Relaxed structures from a DFT study of these cases:
- a Si vacancy with added 2 H near the interface of Si3N4 on Si(001)
- a Si vacancy near the interface of Si3N4 on Si(001)

They can include metastable forms and reference structures, such as a clean host or a free molecule. Learned potentials proposed many of the starting structures, and made any amorphous part.

A periodic cell (H18N72Si162, charge -4), relaxed in r2SCAN:
252
Lattice="11.5491 0 0 0 11.5491 0 0.5542 0.4135 28.1478" pbc="T T T"
N 6.854 3.553 0.006
N 11.394 5.047 0.066
Si 6.57 8.965 0.053
N 6.556 10.652 0.113
H 0.148 5.981 0.315
N 4.037 3.944 0.442
N 4.156 0.226 0.56
Si 9.709 0.473 0.796
Si 9.924 4.583 0.987
Si 9.724 8.478 0.972
Si 2.478 3.481 1.142
Si 5.637 3.813 1.206
Si 2.545 11.53 1.238
Si 2.824 7.746 1.321
Si 5.642 11.427 1.413
Si 5.21 7.843 1.538
Si 9.973 2.393 2.21
Si 2.134 5.687 2.336
Si 9.78 6.418 2.372
Si 5.889 5.816 2.5
Si 9.638 10.231 2.469
Si 5.987 1.935 2.566
Si 2.159 9.648 2.57
Si 2.265 1.822 2.688
Si 5.717 9.685 2.922
Si 8.035 2.179 3.701
Si 0.191 6.058 3.693
Si 0.201 2.16 3.774
Si 7.878 6.054 3.751
Si 0.097 9.886 3.763
Si 3.968 5.79 3.88
Si 7.832 9.854 3.932
Si 4.139 1.95 4.037
Si 3.839 9.734 4.214
Si 0.199 4.119 5.103
Si 7.938 4.089 5.107
Si 0.182 7.921 5.144
Si 0.171 0.237 5.181
Si 7.901 0.284 5.201
Si 7.858 7.888 5.227
Si 4.047 3.941 5.3
Si 3.947 7.703 5.332
Si 4.006 0.134 5.473
Si 9.843 4.067 6.5
Si 9.812 7.838 6.539
Si 9.817 0.203 6.576
Si 2.068 4.026 6.572
Si 6.027 4.044 6.553
Si 2.018 7.829 6.63
Si 5.94 7.836 6.597
Si 2.016 0.198 6.677
Si 6.017 0.2 6.662
Si 9.825 2.173 7.899
Si 9.818 5.934 7.943
Si 5.982 9.767 7.947
Si 9.811 9.776 7.879
Si 2.058 2.146 7.983
Si 5.984 2.157 7.968
Si 2.061 5.918 7.976
Si 5.976 5.928 7.962
Si 2.071 9.766 7.961
Si 4.022 2.146 9.294
Si 7.925 2.179 9.302
Si 11.694 2.166 9.338
Si 4.018 5.939 9.295
Si 7.891 5.933 9.328
Si 7.918 9.747 9.282
Si 11.691 9.741 9.299
Si 4.026 9.769 9.281
Si 11.717 5.913 9.356
Si 7.932 0.187 10.54
Si 4.029 0.173 10.582
Si 11.683 0.168 10.566
Si 4.014 4.051 10.701
Si 4.024 7.848 10.679
Si 7.904 7.847 10.695
Si 11.713 7.838 10.713
Si 11.752 4.046 10.792
Si 7.861 4.054 10.767
Si 6.01 0.206 11.846
Si 2.056 0.187 11.873
Si 5.962 7.835 12.029
Si 9.801 11.678 11.954
Si 5.881 4.069 12.123
Si 9.805 4.06 12.114
Si 2.102 7.84 12.065
Si 9.8 7.78 12.102
Si 2.167 4.069 12.168
Si 5.979 9.867 13.21
Si 2.164 2.006 13.349
Si 5.872 2.026 13.325
Si 9.81 2.044 13.296
Si 9.793 9.763 13.342
Si 2.088 9.865 13.268
Si 5.849 6.001 13.529
Si 9.815 5.914 13.614
Si 2.208 6.014 13.583
Si 4.054 10.418 14.437
Si 7.847 1.992 14.555
Si 11.745 2.007 14.612
Si 4.028 1.325 14.673
Si 7.845 9.753 14.656
Si 11.728 9.784 14.677
Si 7.781 5.842 14.902
Si 11.817 5.91 14.978
Si 4.055 6.217 15.091
Si 4.118 8.564 15.858
Si 7.785 11.7 15.965
Si 11.672 11.698 16.023
Si 7.84 3.73 16.092
Si 11.806 3.773 16.132
Si 7.753 7.877 16.122
Si 11.859 7.985 16.218
Si 3.987 1.691 17.017
H 9.611 9.791 17.162
Si 9.687 0.674 17.275
Si 9.815 3.165 17.253
Si 9.741 8.295 17.272
Si 5.874 8.579 17.421
Si 2.382 8.735 17.37
Si 1.987 0.294 17.491
Si 5.968 11.751 17.517
Si 6.211 2.999 17.706
Si 1.833 3.092 17.831
N 6.017 10.13 18.23
N 2.119 10.258 18.293
N 2.785 7.447 18.504
N 6.655 1.41 18.615
N 1.286 1.515 18.592
H 6.314 6.585 18.565
N 5.646 7.348 18.649
N 9.8 3.969 18.889
H 11.598 7.17 18.871
H 6.753 10.092 18.945
N 6.678 4.262 18.954
N 1.335 4.429 18.977
Si 4.186 6.802 19.337
N 4.03 5.067 19.408
Si 9.871 11.159 19.422
Si 1.375 7.33 19.493
N 11.104 9.907 19.467
Si 9.812 8.705 19.583
Si 8.237 4.044 19.703
Si 11.325 4.202 19.77
Si 1.226 10.145 19.797
Si 5.376 4.242 20.138
N 8.694 10.034 20.083
Si 0.598 1.295 20.164
Si 2.483 4.869 20.222
Si 6.526 1.644 20.301
N 10.506 0.775 20.464
N 1.625 8.715 20.538
H 9.888 1.556 20.661
N 5.132 2.637 20.675
N 7.852 2.646 20.738
N 0.408 2.875 20.714
N 1.772 6.322 20.77
H 4.008 10.241 20.875
N 1.518 11.499 20.884
N 9.314 7.766 20.989
N 8.397 5.08 21.104
N 4.176 7.154 21.146
H 6.114 8.633 21.073
N 10.966 5.084 21.276
H 6.518 5.736 21.547
Si 2.594 7.707 21.494
N 6.032 0.538 21.572
N 5.78 5.046 21.636
Si 8.347 9.205 21.578
Si 9.613 6.163 21.678
N 3.086 4.355 21.791
N 6.618 9.191 21.762
N 3.991 10.398 21.885
Si 4.887 1.773 22.148
Si 11.24 3.528 22.082
Si 8.287 3.655 22.057
Si 4.297 5.68 22.168
Si 2.639 11.461 22.233
Si 5.705 10.553 22.312
N 3.17 1.56 22.368
H 11.602 8.734 22.418
N 9.776 2.869 22.471
Si 2.503 3.098 22.824
H 11.024 11.585 22.794
N 11.318 7.986 23.041
N 2.426 8.074 23.09
N 0.823 3.051 23.237
N 8.972 9.556 23.214
N 9.303 6.431 23.424
N 5.44 2.03 23.812
N 7.954 3.838 23.77
Si 9.827 8.104 23.816
N 2.113 10.833 23.822
N 10.901 11.537 23.808
N 8.224 0.962 23.865
N 4.234 5.94 23.884
Si 1.116 7.432 23.909
Si 9.083 2.446 23.953
N 6.058 10.812 24.018
N 1.367 5.789 24.071
H 4.454 7.921 24.221
Si 9.236 11.095 24.168
Si 2.679 9.238 24.304
Si 6.586 0.879 24.437
N 3.094 3.53 24.358
H 0.61 5.276 24.516
Si 8.402 5.357 24.499
Si 2.839 5.203 24.719
N 4.312 8.814 24.684
Si 11.972 2.743 24.85
Si 0.809 11.541 24.771
N 7.047 6.324 24.886
Si 5.503 5.647 25
N 10.266 2.509 25.117
Si 4.473 2.799 25.058
N 1.412 8.426 25.311
Si 5.563 9.762 25.297
N 1.297 1.49 25.528
N 10.104 8.41 25.542
N 5.244 4.147 25.776
N 8.812 10.845 25.844
N 11.947 4.096 25.895
N 9.134 4.919 26.026
N 11.901 10.713 26.141
N 6.576 1.012 26.181
N 3.931 1.734 26.302
Si 10.312 3.744 26.271
N 6.983 8.85 26.27
Si 11.675 9.037 26.256
Si 8.823 9.235 26.346
Si 6.762 7.092 26.442
N 2.817 5.347 26.461
N 4.739 10.579 26.515
N 5.188 6.529 26.55
Si 2.313 1.725 26.934
Si 8.005 0.399 27.025
Si 5.037 0.634 26.996
H 4.048 10.036 27.016
Si 1.422 4.588 27.148
Si 4.442 5.07 27.055
H 10.278 3.29 27.657
Si 8.588 5.11 27.695
N 7.786 6.603 27.682
Si 12 11.084 27.823
N 9.043 1.346 27.875
N 2.065 3.193 27.914
H 2.992 8.35 28.037
N 11.609 9.247 28.017
N 2.044 11.892 27.98
H 7.749 3 28.1
H 8.368 7.335 28.079
N 8.849 9.016 28.052

A periodic cell (H18N72Si162, charge -2), relaxed in r2SCAN:
252
Lattice="11.5491 0 0 0 11.5491 0 0.5542 0.4135 28.1478" pbc="T T T"
N 6.868 3.541 0.021
Si 6.572 8.958 0.037
N 11.408 5.039 0.084
N 6.569 10.645 0.124
H 0.119 5.999 0.274
N 4.042 3.942 0.451
N 4.163 0.228 0.572
Si 9.72 0.465 0.788
Si 9.931 4.569 0.978
Si 9.729 8.472 0.962
Si 2.486 3.47 1.134
Si 5.642 3.806 1.202
Si 2.554 11.526 1.236
Si 2.822 7.737 1.318
Si 5.653 11.421 1.409
Si 5.217 7.845 1.539
Si 9.973 2.377 2.208
Si 2.134 5.673 2.331
Si 9.778 6.4 2.371
Si 5.885 5.815 2.495
Si 9.638 10.21 2.474
Si 5.995 1.927 2.566
Si 2.169 9.645 2.574
Si 2.274 1.818 2.694
Si 5.722 9.684 2.927
Si 8.038 2.172 3.71
Si 0.196 6.064 3.688
Si 0.208 2.16 3.774
Si 7.874 6.055 3.754
Si 0.103 9.888 3.765
Si 3.971 5.778 3.879
Si 7.833 9.851 3.948
Si 4.15 1.939 4.047
Si 3.846 9.739 4.22
Si 0.19 4.119 5.096
Si 7.93 4.088 5.102
Si 0.174 7.923 5.135
Si 0.171 0.239 5.178
Si 7.895 0.283 5.208
Si 7.856 7.881 5.23
Si 4.05 3.935 5.294
Si 3.953 7.701 5.316
Si 4.008 0.132 5.486
Si 9.832 4.073 6.494
Si 9.813 7.839 6.539
Si 9.813 0.205 6.575
Si 2.065 4.038 6.556
Si 6.024 4.037 6.551
Si 2.024 7.843 6.611
Si 5.937 7.834 6.595
Si 2.013 0.213 6.677
Si 6.019 0.196 6.673
Si 9.814 2.18 7.9
Si 9.816 5.933 7.947
Si 9.81 9.777 7.881
Si 2.038 2.163 7.98
Si 5.982 2.156 7.973
Si 2.054 5.929 7.965
Si 5.973 5.928 7.961
Si 2.066 9.775 7.955
Si 5.981 9.761 7.954
Si 4.011 2.162 9.286
Si 7.918 2.177 9.308
Si 11.681 2.18 9.34
Si 4.012 5.95 9.288
Si 7.887 5.931 9.326
Si 7.92 9.743 9.283
Si 11.689 9.749 9.296
Si 4.023 9.78 9.277
Si 11.716 5.919 9.357
Si 7.93 0.184 10.538
Si 4.019 0.186 10.57
Si 11.677 0.177 10.558
Si 4.003 4.063 10.694
Si 7.903 7.843 10.692
Si 11.707 7.847 10.708
Si 4.019 7.857 10.671
Si 7.856 4.057 10.767
Si 11.744 4.054 10.795
Si 6.003 0.211 11.837
Si 2.049 0.199 11.867
Si 5.957 7.84 12.024
Si 9.8 11.68 11.953
Si 5.871 4.075 12.118
Si 9.798 4.067 12.119
Si 2.095 7.848 12.059
Si 9.798 7.782 12.102
Si 2.161 4.077 12.167
Si 5.974 9.874 13.204
Si 2.161 2.013 13.348
Si 5.867 2.028 13.317
Si 9.806 2.049 13.295
Si 9.791 9.766 13.341
Si 2.079 9.875 13.26
Si 5.843 6.007 13.528
Si 9.809 5.918 13.619
Si 2.198 6.022 13.577
Si 4.049 10.421 14.427
Si 7.84 1.999 14.548
Si 11.744 2.011 14.609
Si 4.025 1.328 14.675
Si 7.841 9.761 14.651
Si 11.723 9.787 14.675
Si 7.775 5.846 14.903
Si 11.814 5.914 14.977
Si 4.043 6.226 15.08
Si 4.113 8.57 15.854
Si 7.78 11.707 15.96
Si 11.671 11.703 16.018
Si 7.834 3.734 16.09
Si 11.807 3.776 16.129
Si 7.751 7.883 16.116
Si 11.856 7.988 16.216
Si 3.986 1.702 17.02
H 9.614 9.791 17.137
Si 9.686 0.675 17.273
Si 9.813 3.172 17.254
Si 9.739 8.298 17.271
Si 5.872 8.581 17.416
Si 2.379 8.736 17.372
Si 1.987 0.299 17.492
Si 5.965 11.753 17.518
Si 6.21 2.997 17.712
Si 1.834 3.096 17.835
N 6.019 10.13 18.22
N 2.115 10.26 18.285
N 2.781 7.445 18.497
N 6.654 1.41 18.614
N 1.282 1.519 18.587
H 6.312 6.586 18.558
N 5.638 7.346 18.633
N 9.801 3.969 18.886
H 11.597 7.169 18.867
H 6.745 10.091 18.944
N 6.678 4.26 18.952
N 1.336 4.429 18.976
Si 4.183 6.8 19.333
N 4.03 5.065 19.407
Si 9.869 11.16 19.426
Si 1.372 7.329 19.493
N 11.103 9.908 19.459
Si 9.81 8.708 19.585
Si 8.237 4.043 19.705
Si 11.326 4.202 19.772
Si 1.225 10.146 19.794
Si 5.377 4.242 20.141
N 8.692 10.036 20.084
Si 0.599 1.297 20.164
Si 2.484 4.868 20.224
Si 6.529 1.643 20.305
N 10.507 0.778 20.46
N 1.626 8.716 20.533
H 9.887 1.558 20.662
N 5.135 2.636 20.677
N 7.855 2.644 20.737
N 0.413 2.876 20.715
N 1.772 6.322 20.769
H 4.008 10.229 20.881
N 1.52 11.501 20.88
N 9.315 7.767 20.99
N 8.398 5.079 21.105
N 4.179 7.156 21.142
H 6.108 8.621 21.089
N 10.967 5.083 21.277
H 6.52 5.738 21.545
Si 2.596 7.709 21.491
N 6.036 0.538 21.577
N 5.783 5.047 21.637
Si 8.345 9.204 21.58
Si 9.615 6.162 21.677
N 3.089 4.357 21.794
N 6.618 9.189 21.767
N 3.992 10.396 21.89
Si 4.888 1.772 22.149
Si 11.242 3.527 22.083
Si 8.289 3.654 22.058
Si 4.3 5.683 22.168
Si 2.641 11.463 22.231
Si 5.706 10.551 22.314
N 3.173 1.56 22.371
H 11.604 8.732 22.414
N 9.778 2.868 22.474
Si 2.506 3.098 22.825
H 11.025 11.586 22.798
N 11.321 7.987 23.041
N 2.43 8.074 23.088
N 0.826 3.049 23.24
N 8.972 9.555 23.22
N 9.305 6.431 23.425
N 5.441 2.028 23.818
N 7.957 3.838 23.774
Si 9.829 8.102 23.813
N 2.115 10.834 23.824
N 10.903 11.537 23.812
N 8.227 0.959 23.874
N 4.239 5.941 23.888
Si 1.119 7.43 23.905
Si 9.086 2.445 23.955
N 6.059 10.81 24.025
N 1.371 5.788 24.072
H 4.453 7.919 24.233
Si 9.238 11.093 24.169
Si 2.681 9.238 24.3
Si 6.587 0.877 24.439
N 3.095 3.528 24.363
H 0.609 5.272 24.501
Si 8.406 5.357 24.497
Si 2.842 5.202 24.719
N 4.31 8.813 24.697
Si 0.812 11.538 24.77
Si 11.975 2.74 24.85
N 7.053 6.324 24.898
Si 5.507 5.645 25.001
N 10.268 2.506 25.122
Si 4.476 2.799 25.059
N 1.417 8.422 25.312
Si 5.559 9.764 25.3
N 1.296 1.486 25.539
N 10.109 8.404 25.545
N 5.249 4.145 25.783
N 11.952 4.092 25.901
N 8.821 10.842 25.853
N 9.139 4.921 26.031
N 11.904 10.709 26.143
N 6.58 1.008 26.189
Si 11.679 9.031 26.249
N 3.933 1.737 26.314
Si 10.317 3.744 26.268
N 6.989 8.847 26.293
Si 8.833 9.231 26.347
N 2.821 5.341 26.467
Si 6.767 7.083 26.451
N 4.75 10.576 26.534
N 5.192 6.527 26.562
Si 2.313 1.722 26.935
Si 5.041 0.636 26.997
H 4.028 10.045 27.002
Si 8.009 11.943 27.025
Si 1.426 4.586 27.148
Si 4.446 5.068 27.055
H 10.282 3.291 27.658
Si 8.591 5.102 27.692
N 7.782 6.593 27.705
Si 12.008 11.075 27.817
N 9.039 1.339 27.894
N 2.062 3.191 27.93
H 2.995 8.337 28.035
N 11.617 9.244 28.022
N 2.046 11.889 27.993
H 7.763 2.987 28.112
H 8.38 7.325 28.079
N 8.855 9.005 28.058

A periodic cell (H18N72Si162, charge -1, net moment 1 μB), relaxed in r2SCAN:
252
Lattice="11.5491 0 0 0 11.5491 0 0.5542 0.4135 28.1478" pbc="T T T"
N 6.861 3.542 0.019
Si 6.567 8.96 0.048
N 11.401 5.042 0.087
N 6.563 10.647 0.128
H 0.109 6.005 0.272
N 4.037 3.942 0.454
N 4.158 0.232 0.577
Si 9.716 0.466 0.792
Si 9.926 4.573 0.983
Si 9.723 8.472 0.968
Si 2.481 3.471 1.139
Si 5.638 3.807 1.203
Si 2.55 11.527 1.241
Si 2.819 7.736 1.318
Si 5.649 11.424 1.414
Si 5.212 7.844 1.544
Si 9.972 2.379 2.209
Si 2.131 5.672 2.33
Si 9.775 6.403 2.374
Si 5.884 5.815 2.495
Si 9.636 10.211 2.477
Si 5.994 1.929 2.567
Si 2.168 9.643 2.575
Si 2.273 1.817 2.698
Si 5.72 9.685 2.93
Si 8.038 2.173 3.708
Si 0.195 6.064 3.685
Si 0.207 2.16 3.773
Si 7.872 6.055 3.753
Si 0.102 9.889 3.763
Si 3.969 5.777 3.876
Si 7.832 9.852 3.948
Si 4.151 1.939 4.047
Si 3.844 9.738 4.22
Si 0.193 4.12 5.092
Si 7.932 4.088 5.098
Si 0.178 7.922 5.129
Si 0.173 0.239 5.175
Si 7.897 0.284 5.206
Si 7.857 7.882 5.227
Si 4.053 3.936 5.292
Si 3.955 7.7 5.312
Si 4.01 0.132 5.485
Si 6.029 4.039 6.546
Si 9.835 4.072 6.487
Si 9.818 7.837 6.53
Si 9.816 0.204 6.571
Si 2.068 4.038 6.551
Si 2.026 7.842 6.605
Si 5.939 7.835 6.589
Si 2.015 0.213 6.674
Si 6.022 0.196 6.669
Si 9.82 2.18 7.89
Si 9.824 5.931 7.936
Si 2.07 9.772 7.948
Si 5.985 9.761 7.947
Si 9.818 9.772 7.871
Si 2.044 2.163 7.974
Si 5.988 2.157 7.966
Si 2.061 5.929 7.958
Si 5.981 5.93 7.954
Si 4.017 2.162 9.277
Si 7.926 2.178 9.297
Si 11.687 2.179 9.33
Si 7.898 5.932 9.316
Si 11.723 5.916 9.345
Si 4.021 5.951 9.277
Si 7.928 9.737 9.269
Si 11.694 9.744 9.288
Si 4.027 9.778 9.268
Si 7.947 0.178 10.517
Si 11.685 0.175 10.544
Si 4.026 0.184 10.558
Si 4.013 4.064 10.681
Si 7.915 7.841 10.684
Si 11.714 7.839 10.697
Si 4.028 7.856 10.661
Si 7.866 4.059 10.754
Si 11.753 4.053 10.783
Si 6.021 0.195 11.808
Si 2.055 0.198 11.853
Si 9.81 11.676 11.939
Si 2.102 7.84 12.043
Si 5.969 7.829 12.011
Si 5.883 4.076 12.103
Si 9.808 4.071 12.104
Si 9.81 7.783 12.098
Si 2.172 4.084 12.152
Si 2.09 9.867 13.237
Si 6.001 9.863 13.183
Si 2.173 2.021 13.326
Si 5.897 2.016 13.273
Si 9.815 2.049 13.27
Si 9.814 9.769 13.337
Si 5.841 6.002 13.521
Si 9.81 5.915 13.612
Si 2.209 6.022 13.569
Si 4.065 10.392 14.39
Si 7.854 1.98 14.528
Si 4.056 1.296 14.594
Si 11.754 2.026 14.581
Si 7.861 9.738 14.639
Si 11.752 9.797 14.671
Si 7.773 5.842 14.895
Si 11.819 5.949 14.965
Si 4.046 6.216 15.084
Si 4.117 8.566 15.848
Si 7.852 11.687 15.94
Si 11.732 11.731 15.999
Si 7.811 3.713 16.068
Si 11.743 3.803 16.089
Si 7.764 7.87 16.117
Si 11.862 8.011 16.224
Si 4.132 1.569 16.929
H 9.611 9.8 17.135
Si 9.737 0.671 17.284
Si 9.783 3.155 17.278
Si 9.744 8.307 17.278
Si 5.877 8.552 17.407
Si 2.386 8.755 17.372
Si 2.014 0.344 17.53
Si 6.068 11.707 17.514
Si 6.244 2.932 17.728
Si 1.685 3.151 17.85
N 6.042 10.103 18.216
N 2.121 10.303 18.288
N 2.775 7.461 18.497
N 6.666 1.383 18.637
N 1.305 1.561 18.615
H 6.3 6.562 18.555
N 5.628 7.323 18.625
N 9.766 3.973 18.893
N 6.632 4.216 18.938
H 11.591 7.2 18.87
N 1.279 4.465 18.982
H 6.736 10.049 18.971
Si 4.169 6.794 19.333
N 3.992 5.055 19.401
Si 9.877 11.164 19.441
Si 1.367 7.352 19.497
N 11.108 9.914 19.466
Si 9.807 8.715 19.593
Si 8.201 4.041 19.716
Si 11.28 4.222 19.798
Si 1.227 10.165 19.808
Si 5.33 4.221 20.145
N 8.694 10.049 20.09
Si 0.598 1.316 20.197
Si 2.452 4.881 20.238
Si 6.516 1.632 20.332
N 10.507 0.795 20.462
N 1.642 8.736 20.531
H 9.883 1.566 20.686
N 5.108 2.613 20.673
N 11.946 2.9 20.725
N 7.831 2.65 20.751
N 1.752 6.34 20.772
H 4.005 10.246 20.889
N 1.518 11.518 20.89
N 9.297 7.774 20.987
N 8.37 5.085 21.103
N 4.169 7.15 21.138
H 6.093 8.604 21.115
N 10.939 5.097 21.29
H 6.502 5.715 21.532
Si 2.594 7.719 21.498
N 6.026 0.532 21.592
N 5.758 5.033 21.625
Si 8.336 9.211 21.588
Si 9.586 6.175 21.685
N 3.066 4.358 21.794
N 6.61 9.193 21.768
N 3.983 10.398 21.9
Si 11.227 3.541 22.103
Si 8.271 3.663 22.07
Si 4.873 1.765 22.166
Si 4.285 5.68 22.174
Si 5.696 10.546 22.333
Si 2.635 11.463 22.253
N 3.158 1.563 22.383
H 11.596 8.754 22.444
N 9.762 2.874 22.475
Si 2.493 3.101 22.838
H 11.02 11.583 22.806
N 11.31 7.986 23.041
N 2.421 8.075 23.093
N 0.813 3.051 23.247
N 8.967 9.561 23.221
N 9.286 6.439 23.427
N 5.432 2.028 23.823
N 7.944 3.845 23.78
Si 9.821 8.107 23.821
N 2.104 10.831 23.832
N 10.895 11.54 23.819
N 8.217 0.963 23.876
N 4.231 5.941 23.889
Si 1.108 7.429 23.909
Si 9.072 2.449 23.962
N 6.052 10.81 24.036
N 1.361 5.787 24.075
H 4.446 7.918 24.243
Si 9.23 11.098 24.177
Si 2.672 9.235 24.312
Si 6.58 0.878 24.449
N 3.088 3.532 24.368
H 0.605 5.276 24.524
Si 8.394 5.364 24.508
Si 2.833 5.205 24.727
N 4.303 8.815 24.7
Si 0.802 11.54 24.781
Si 11.964 2.74 24.861
N 7.041 6.331 24.902
Si 5.498 5.65 25.009
N 10.257 2.513 25.124
Si 4.467 2.802 25.068
N 1.406 8.421 25.315
Si 5.551 9.763 25.313
N 1.288 1.488 25.544
N 10.099 8.407 25.549
N 5.24 4.149 25.787
N 11.944 4.095 25.906
N 8.81 10.845 25.856
N 9.133 4.929 26.034
N 11.896 10.708 26.15
N 6.573 1.012 26.196
N 3.924 1.739 26.318
Si 10.308 3.75 26.274
N 6.98 8.85 26.298
Si 11.67 9.03 26.257
Si 8.823 9.233 26.354
N 2.813 5.344 26.472
Si 6.757 7.088 26.459
N 4.739 10.579 26.54
N 5.181 6.531 26.565
Si 2.306 1.723 26.943
Si 8.003 0.397 27.032
Si 5.033 0.639 27.005
H 4.022 10.049 27.017
Si 4.438 5.071 27.061
Si 1.419 4.588 27.155
H 10.266 3.291 27.66
Si 8.584 5.106 27.698
N 7.773 6.596 27.71
Si 12.002 11.074 27.825
N 9.037 1.34 27.897
N 2.055 3.192 27.935
H 2.992 8.335 28.035
N 11.612 9.241 28.027
N 2.04 11.888 27.998
H 7.759 2.989 28.112
H 8.37 7.328 28.085
N 8.848 9.007 28.063
